Relaxed structures: Pnma LaAsTe(100) on P4/nmm SnO(001)

2 cells of LaAsTe(100) on 6 of SnO(001), with [010] along [120]; the film is strained by +4.4% and −4.4% in the plane and +0.4% along its normal. The learned potential PET-MAD placed the film on the substrate, for up to three pairs of terminations. DFT then relaxed up to 6 Å on each side of the interface, with the rest of the substrate held and the rest of the film rigid, and the same atoms of each slab alone.

The interface (24 As, 24 La, 60 O, 60 Sn and 24 Te atoms), relaxed in r2SCAN+rVV10:
192
Lattice="3.7972 7.5945 0 -7.5945 7.5945 0 0 0 61.44" pbc="T T F"
Sn -0.005 1.901 6.845
Sn -3.802 5.698 6.845
Sn -0.005 5.698 6.845
Sn -3.802 9.496 6.845
Sn -0.005 9.496 6.845
Sn -3.802 13.293 6.845
O -0.006 3.801 8.007
O -1.905 5.699 8.007
O 1.892 5.699 8.007
O -3.803 7.598 8.007
O -0.006 7.598 8.007
O 3.792 7.598 8.007
O -5.702 9.496 8.007
O -1.905 9.496 8.007
O 1.892 9.496 8.007
O -3.803 11.395 8.007
O -0.006 11.395 8.007
O -1.905 13.294 8.007
Sn -1.903 3.8 9.159
Sn 1.894 3.801 9.159
Sn -5.7 7.598 9.159
Sn -1.903 7.598 9.159
Sn 1.894 7.598 9.159
Sn -1.903 11.395 9.159
Sn 0 1.899 11.75
Sn -3.797 5.696 11.75
Sn 0 5.696 11.75
Sn -3.797 9.493 11.75
Sn 0 9.493 11.75
Sn -3.797 13.29 11.75
O 0 0 12.902
O -1.899 1.899 12.902
O -3.797 3.797 12.902
O 0 3.797 12.902
O -5.696 5.696 12.902
O -1.899 5.696 12.902
O 1.899 5.696 12.902
O -3.797 7.595 12.902
O 0 7.595 12.902
O -5.696 9.493 12.902
O -1.899 9.493 12.902
O -3.797 11.392 12.902
Sn -1.899 3.797 14.054
Sn 1.899 3.797 14.054
Sn -5.696 7.594 14.054
Sn -1.899 7.595 14.054
Sn 1.899 7.595 14.054
Sn -1.899 11.392 14.054
Sn 0 1.899 16.521
Sn -3.797 5.696 16.521
Sn 0 5.696 16.521
Sn -3.797 9.493 16.521
Sn 0 9.493 16.521
Sn -3.797 13.29 16.521
O 0 0 17.673
O -1.899 1.899 17.673
O -3.797 3.797 17.673
O 0 3.797 17.673
O -5.696 5.696 17.673
O -1.899 5.696 17.673
O 1.899 5.696 17.673
O -3.797 7.595 17.673
O 0 7.595 17.673
O -5.696 9.493 17.673
O -1.899 9.493 17.673
O -3.797 11.392 17.673
Sn -1.899 3.797 18.825
Sn 1.899 3.797 18.825
Sn -5.696 7.594 18.825
Sn -1.899 7.595 18.825
Sn 1.899 7.595 18.825
Sn -1.899 11.392 18.825
Sn 0 1.899 21.292
Sn -3.797 5.696 21.292
Sn 0 5.696 21.292
Sn -3.797 9.493 21.292
Sn 0 9.493 21.292
Sn -3.797 13.29 21.292
O 0 0 22.444
O -1.899 1.899 22.444
O -3.797 3.797 22.444
O 0 3.797 22.444
O -5.696 5.696 22.444
O -1.899 5.696 22.444
O 1.899 5.696 22.444
O -3.797 7.595 22.444
O 0 7.595 22.444
O -5.696 9.493 22.444
O -1.899 9.493 22.444
O -3.797 11.392 22.444
Sn -1.899 3.797 23.595
Sn 1.899 3.797 23.595
Sn -5.696 7.594 23.595
Sn -1.899 7.595 23.595
Sn 1.899 7.595 23.595
Sn -1.899 11.392 23.595
Sn 0.019 5.693 25.927
Sn 0.13 1.82 26.04
Sn -0.074 9.564 25.987
Sn -3.81 5.702 26.091
Sn -3.752 13.306 26.13
Sn -3.793 9.487 26.168
O -1.878 1.9 26.999
O -0.06 7.643 27.021
O 0.086 3.747 27.053
O -1.812 5.623 27.168
O 1.834 5.799 27.171
O -3.764 3.799 27.28
O -5.666 5.688 27.288
O -3.713 7.542 27.289
O -1.919 9.539 27.297
O -3.833 11.447 27.301
O -7.584 7.59 27.353
O -5.632 9.453 27.377
Sn -1.808 3.728 28.187
Sn 1.822 7.662 28.216
Sn -1.831 7.566 28.325
Sn 1.882 3.834 28.363
Sn -1.879 11.411 28.488
Sn -5.671 7.567 28.565
La -0.14 5.403 30.808
La 1.549 9.377 31.222
Te 0.743 2.523 31.814
Te 2.681 6.433 31.85
As -2.776 4.66 31.904
As -1.103 8.023 32.278
As -1.28 5.782 33.475
Te -4.938 7.181 33.509
Te -2.966 11.129 33.536
As 0.395 9.098 33.946
La 1.708 4.437 34.363
La -0.138 0.671 34.457
La -4.044 4.516 34.869
La -2.424 8.406 34.985
Te 0.871 7.223 35.806
As -3.195 13.12 35.829
Te -1.072 3.449 35.908
As -5.184 9.432 36.005
As -6.752 7.939 37.34
As -4.853 11.736 37.34
Te -3.12 6.465 37.389
Te -1.222 10.262 37.389
La -0.169 5.357 38.406
La 1.73 9.154 38.406
La -3.968 9.15 38.875
La -2.069 12.948 38.875
Te 0.677 2.67 39.889
As -2.953 4.144 39.937
Te 2.575 6.467 39.889
As -1.054 7.941 39.937
As -1.291 5.754 41.31
As 0.608 9.551 41.31
Te -4.934 7.229 41.352
Te -3.035 11.026 41.352
La -0.287 0.744 42.373
La 1.611 4.542 42.373
La -4.085 4.543 42.837
La -2.187 8.34 42.837
Te -1.135 3.431 43.855
Te 0.764 7.228 43.855
As -5.087 9.552 43.897
As -3.189 13.35 43.897
Te -3.12 6.465 45.319
As -6.752 7.939 45.27
Te -1.222 10.262 45.319
As -4.853 11.736 45.27
La -0.169 5.357 46.336
La 1.73 9.154 46.336
La -3.968 9.15 46.805
La -2.069 12.948 46.805
Te 0.677 2.67 47.819
Te 2.575 6.467 47.819
As -2.953 4.144 47.867
As -1.054 7.941 47.867
As -1.315 5.651 49.217
As 0.584 9.448 49.217
Te -4.899 7.228 49.334
Te -3 11.026 49.334
La -0.36 0.815 50.296
La 1.539 4.612 50.296
La -3.981 4.456 50.741
La -2.082 8.254 50.741
Te -1.106 3.48 51.709
Te 0.793 7.277 51.709
As -5.091 9.538 51.709
As -3.193 13.335 51.709
As -6.668 8.066 53.116
As -4.77 11.864 53.116
Te -3.027 6.302 53.443
Te -1.128 10.1 53.443
La -3.98 9.124 54.245
La -2.082 12.921 54.245

The strained slab of Pnma LaAsTe(100) alone (24 As, 24 La and 24 Te atoms), relaxed in r2SCAN+rVV10:
72
Lattice="3.7972 7.5945 0 -7.5945 7.5945 0 0 0 38.4" pbc="T T F"
La -0.069 5.669 7.615
La 1.833 9.464 7.61
Te 0.889 2.84 8.418
Te 2.788 6.637 8.418
As -2.751 4.627 8.71
As -0.849 8.431 8.705
Te -4.763 7.578 10.129
Te -2.865 11.374 10.129
As 0.663 9.674 10.246
As -1.239 5.869 10.252
La -0.025 0.955 11.047
La 1.874 4.752 11.048
La -4.048 4.887 11.534
La -2.147 8.683 11.532
Te -0.955 3.769 12.409
Te 0.943 7.566 12.41
As -4.998 9.68 12.526
As -3.101 13.478 12.527
As -6.606 8.24 13.937
As -4.707 12.037 13.937
Te -2.974 6.766 13.986
Te -1.076 10.563 13.986
La -0.023 5.659 15.003
La 1.876 9.456 15.003
La -3.821 9.452 15.471
La -1.923 13.249 15.471
Te 0.823 2.971 16.486
As -2.807 4.445 16.534
Te 2.721 6.769 16.486
As -0.908 8.242 16.534
As -1.145 6.055 17.906
Te -4.787 7.53 17.948
As 0.754 9.852 17.906
Te -2.889 11.327 17.948
La -0.141 1.046 18.969
La 1.758 4.843 18.969
La -3.939 4.844 19.433
La -2.04 8.642 19.433
Te -0.989 3.732 20.452
Te 0.91 7.529 20.452
As -4.941 9.854 20.493
As -3.042 13.651 20.493
Te -2.974 6.766 21.916
As -6.606 8.24 21.866
Te -1.076 10.563 21.916
As -4.707 12.037 21.866
La -0.023 5.659 22.933
La 1.876 9.456 22.933
La -3.821 9.452 23.401
La -1.923 13.249 23.401
Te 0.823 2.971 24.416
Te 2.721 6.769 24.416
As -2.807 4.445 24.464
As -0.908 8.242 24.464
As -1.168 5.952 25.813
As 0.73 9.749 25.813
Te -4.753 7.53 25.93
Te -2.854 11.327 25.93
La -0.213 1.116 26.892
La 1.685 4.913 26.892
La -3.834 4.758 27.338
La -1.936 8.555 27.338
Te -0.96 3.782 28.305
Te 0.939 7.579 28.305
As -4.945 9.839 28.305
As -3.047 13.636 28.305
As -6.522 8.368 29.713
As -4.624 12.165 29.713
Te -2.88 6.604 30.04
Te -0.982 10.401 30.04
La -3.834 9.425 30.841
La -1.935 13.223 30.841
